Relaxed structures from a DFT study of (3-aminopropyl)triethoxysilane adsorbed on bare TiN(100)

They can include metastable forms and reference structures, such as a clean host or a free molecule. Learned potentials proposed many of the starting structures, and made any amorphous part.

A slab (80 N and 80 Ti atoms), relaxed in rev-vdW-DF2 with the first 80 atoms held:
160
Lattice="13.3772 0 0 0 13.3772 0 0 0 30.042" pbc="T T F"
N 0 0 5.007
N 6.688 0 5.007
Ti 4.683 0.669 5.007
Ti 11.371 0.669 5.007
N 2.676 1.338 5.007
N 9.364 1.338 5.007
Ti 0.669 2.007 5.007
Ti 7.357 2.007 5.007
N 5.351 2.676 5.007
N 12.04 2.676 5.007
Ti 3.345 3.345 5.007
Ti 10.033 3.345 5.007
N 1.338 4.014 5.007
N 8.026 4.014 5.007
Ti 6.019 4.683 5.007
Ti 12.709 4.683 5.007
N 4.014 5.351 5.007
N 10.702 5.351 5.007
Ti 2.007 6.019 5.007
Ti 8.695 6.019 5.007
N 0 6.688 5.007
N 6.688 6.688 5.007
Ti 4.683 7.357 5.007
Ti 11.371 7.357 5.007
N 2.676 8.026 5.007
N 9.364 8.026 5.007
Ti 0.669 8.695 5.007
Ti 7.357 8.695 5.007
N 5.351 9.364 5.007
N 12.04 9.364 5.007
Ti 3.345 10.033 5.007
Ti 10.033 10.033 5.007
N 1.338 10.702 5.007
N 8.026 10.702 5.007
Ti 6.019 11.371 5.007
Ti 12.709 11.371 5.007
N 4.014 12.04 5.007
N 10.702 12.04 5.007
Ti 2.007 12.709 5.007
Ti 8.695 12.709 5.007
Ti 0 0 7.122
Ti 6.688 0 7.122
N 4.683 0.669 7.122
N 11.371 0.669 7.122
Ti 2.676 1.338 7.122
Ti 9.364 1.338 7.122
N 0.669 2.007 7.122
N 7.357 2.007 7.122
Ti 5.351 2.676 7.122
Ti 12.04 2.676 7.122
N 3.345 3.345 7.122
N 10.033 3.345 7.122
Ti 1.338 4.014 7.122
Ti 8.026 4.014 7.122
N 6.019 4.683 7.122
N 12.709 4.683 7.122
Ti 4.014 5.351 7.122
Ti 10.702 5.351 7.122
N 2.007 6.019 7.122
N 8.695 6.019 7.122
Ti 0 6.688 7.122
Ti 6.688 6.688 7.122
N 4.683 7.357 7.122
N 11.371 7.357 7.122
Ti 2.676 8.026 7.122
Ti 9.364 8.026 7.122
N 0.669 8.695 7.122
N 7.357 8.695 7.122
Ti 5.351 9.364 7.122
Ti 12.04 9.364 7.122
N 3.345 10.033 7.122
N 10.033 10.033 7.122
Ti 1.338 10.702 7.122
Ti 8.026 10.702 7.122
N 6.019 11.371 7.122
N 12.709 11.371 7.122
Ti 4.014 12.04 7.122
Ti 10.702 12.04 7.122
N 2.007 12.709 7.122
N 8.695 12.709 7.122
Ti 4.683 0.669 9.232
Ti 11.371 0.669 9.232
Ti 0.669 2.007 9.232
Ti 7.357 2.007 9.232
Ti 3.345 3.345 9.232
Ti 10.033 3.345 9.232
Ti 6.019 4.683 9.232
Ti 12.709 4.683 9.232
Ti 2.007 6.019 9.232
Ti 8.695 6.019 9.232
Ti 4.683 7.357 9.232
Ti 11.371 7.357 9.232
Ti 0.669 8.695 9.232
Ti 7.357 8.695 9.232
Ti 3.345 10.033 9.232
Ti 10.033 10.033 9.232
Ti 6.019 11.371 9.232
Ti 12.709 11.371 9.232
Ti 2.007 12.709 9.232
Ti 8.695 12.709 9.232
N 0 0 9.254
N 6.688 0 9.254
N 2.676 1.338 9.254
N 9.364 1.338 9.254
N 5.351 2.676 9.254
N 12.04 2.676 9.254
N 1.338 4.014 9.254
N 8.026 4.014 9.254
N 4.014 5.351 9.254
N 10.702 5.351 9.254
N 0 6.688 9.254
N 6.688 6.688 9.254
N 2.676 8.026 9.254
N 9.364 8.026 9.254
N 5.351 9.364 9.254
N 12.04 9.364 9.254
N 1.338 10.702 9.254
N 8.026 10.702 9.254
N 4.014 12.04 9.254
N 10.702 12.04 9.254
Ti 0 0 11.248
Ti 6.688 0 11.248
Ti 2.676 1.338 11.248
Ti 9.364 1.338 11.248
Ti 5.351 2.676 11.248
Ti 12.04 2.676 11.248
Ti 1.338 4.014 11.248
Ti 8.026 4.014 11.248
Ti 4.014 5.351 11.248
Ti 10.702 5.351 11.248
Ti 0 6.688 11.248
Ti 6.688 6.688 11.248
Ti 2.676 8.026 11.248
Ti 9.364 8.026 11.248
Ti 5.351 9.364 11.248
Ti 12.04 9.364 11.248
Ti 1.338 10.702 11.248
Ti 8.026 10.702 11.248
Ti 4.014 12.04 11.248
Ti 10.702 12.04 11.248
N 4.681 0.669 11.403
N 11.371 0.669 11.403
N 0.669 2.007 11.403
N 7.357 2.007 11.403
N 3.345 3.345 11.403
N 10.033 3.345 11.403
N 6.019 4.683 11.403
N 12.709 4.683 11.403
N 2.007 6.019 11.403
N 8.695 6.019 11.403
N 4.681 7.357 11.403
N 11.371 7.357 11.403
N 0.669 8.695 11.403
N 7.357 8.695 11.403
N 3.345 10.033 11.403
N 10.033 10.033 11.403
N 6.019 11.371 11.403
N 12.709 11.371 11.403
N 2.007 12.709 11.403
N 8.695 12.709 11.403

A slab (80 N and 80 Ti atoms), relaxed in vdW-DF2 with the first 80 atoms held:
160
Lattice="13.6898 0 0 0 13.6898 0 0 0 30.744" pbc="T T F"
N 0 0 5.124
N 6.845 0 5.124
Ti 4.792 0.685 5.124
Ti 11.637 0.685 5.124
N 2.738 1.369 5.124
N 9.583 1.369 5.124
Ti 0.685 2.054 5.124
Ti 7.529 2.054 5.124
N 5.476 2.738 5.124
N 12.321 2.738 5.124
Ti 3.423 3.423 5.124
Ti 10.268 3.423 5.124
N 1.369 4.107 5.124
N 8.214 4.107 5.124
Ti 6.16 4.792 5.124
Ti 13.006 4.792 5.124
N 4.107 5.476 5.124
N 10.952 5.476 5.124
Ti 2.054 6.16 5.124
Ti 8.898 6.16 5.124
N 0 6.845 5.124
N 6.845 6.845 5.124
Ti 4.792 7.529 5.124
Ti 11.637 7.529 5.124
N 2.738 8.214 5.124
N 9.583 8.214 5.124
Ti 0.685 8.898 5.124
Ti 7.529 8.898 5.124
N 5.476 9.583 5.124
N 12.321 9.583 5.124
Ti 3.423 10.268 5.124
Ti 10.268 10.268 5.124
N 1.369 10.952 5.124
N 8.214 10.952 5.124
Ti 6.16 11.637 5.124
Ti 13.006 11.637 5.124
N 4.107 12.321 5.124
N 10.952 12.321 5.124
Ti 2.054 13.006 5.124
Ti 8.898 13.006 5.124
Ti 0 0 7.288
Ti 6.845 0 7.288
N 4.792 0.685 7.288
N 11.637 0.685 7.288
Ti 2.738 1.369 7.288
Ti 9.583 1.369 7.288
N 0.685 2.054 7.288
N 7.529 2.054 7.288
Ti 5.476 2.738 7.288
Ti 12.321 2.738 7.288
N 3.423 3.423 7.288
N 10.268 3.423 7.288
Ti 1.369 4.107 7.288
Ti 8.214 4.107 7.288
N 6.16 4.792 7.288
N 13.006 4.792 7.288
Ti 4.107 5.476 7.288
Ti 10.952 5.476 7.288
N 2.054 6.16 7.288
N 8.898 6.16 7.288
Ti 0 6.845 7.288
Ti 6.845 6.845 7.288
N 4.792 7.529 7.288
N 11.637 7.529 7.288
Ti 2.738 8.214 7.288
Ti 9.583 8.214 7.288
N 0.685 8.898 7.288
N 7.529 8.898 7.288
Ti 5.476 9.583 7.288
Ti 12.321 9.583 7.288
N 3.423 10.268 7.288
N 10.268 10.268 7.288
Ti 1.369 10.952 7.288
Ti 8.214 10.952 7.288
N 6.16 11.637 7.288
N 13.006 11.637 7.288
Ti 4.107 12.321 7.288
Ti 10.952 12.321 7.288
N 2.054 13.006 7.288
N 8.898 13.006 7.288
N 0 0 9.482
N 6.845 0 9.482
Ti 4.792 0.685 9.451
Ti 11.637 0.685 9.451
N 2.738 1.369 9.482
N 9.583 1.369 9.482
Ti 0.685 2.054 9.451
Ti 7.529 2.054 9.451
N 5.476 2.738 9.482
N 12.321 2.738 9.482
Ti 3.423 3.423 9.451
Ti 10.268 3.423 9.451
N 1.369 4.107 9.482
N 8.214 4.107 9.482
Ti 6.16 4.792 9.451
Ti 13.006 4.792 9.451
N 4.107 5.476 9.482
N 10.952 5.476 9.482
Ti 2.054 6.16 9.451
Ti 8.898 6.16 9.451
N 0 6.845 9.482
N 6.845 6.845 9.482
Ti 4.792 7.529 9.451
Ti 11.637 7.529 9.451
N 2.738 8.214 9.482
N 9.583 8.214 9.482
Ti 0.685 8.898 9.451
Ti 7.529 8.898 9.451
N 5.476 9.583 9.482
N 12.321 9.583 9.482
Ti 3.423 10.268 9.451
Ti 10.268 10.268 9.451
N 1.369 10.952 9.482
N 8.214 10.952 9.482
Ti 6.16 11.637 9.451
Ti 13.006 11.637 9.451
N 4.107 12.321 9.482
N 10.952 12.321 9.482
Ti 2.054 13.006 9.451
Ti 8.898 13.006 9.451
Ti 0 0 11.521
Ti 6.845 0 11.521
Ti 2.738 1.369 11.521
Ti 9.583 1.369 11.521
Ti 5.476 2.738 11.521
Ti 12.321 2.738 11.521
Ti 1.369 4.107 11.521
Ti 8.214 4.107 11.521
Ti 4.107 5.476 11.521
Ti 10.952 5.476 11.521
Ti 0 6.845 11.521
Ti 6.845 6.845 11.521
Ti 2.738 8.214 11.521
Ti 9.583 8.214 11.521
Ti 5.476 9.583 11.521
Ti 12.321 9.583 11.521
Ti 1.369 10.952 11.521
Ti 8.214 10.952 11.521
Ti 4.107 12.321 11.521
Ti 10.952 12.321 11.521
N 4.791 0.685 11.659
N 11.637 0.685 11.659
N 0.685 2.054 11.659
N 7.529 2.054 11.659
N 3.423 3.423 11.659
N 10.268 3.423 11.659
N 6.16 4.792 11.659
N 13.006 4.792 11.659
N 2.054 6.16 11.659
N 8.898 6.16 11.659
N 4.791 7.529 11.659
N 11.637 7.529 11.659
N 0.685 8.898 11.659
N 7.529 8.898 11.659
N 3.423 10.268 11.659
N 10.268 10.268 11.659
N 6.16 11.637 11.659
N 13.006 11.637 11.659
N 2.054 13.006 11.659
N 8.898 13.006 11.659
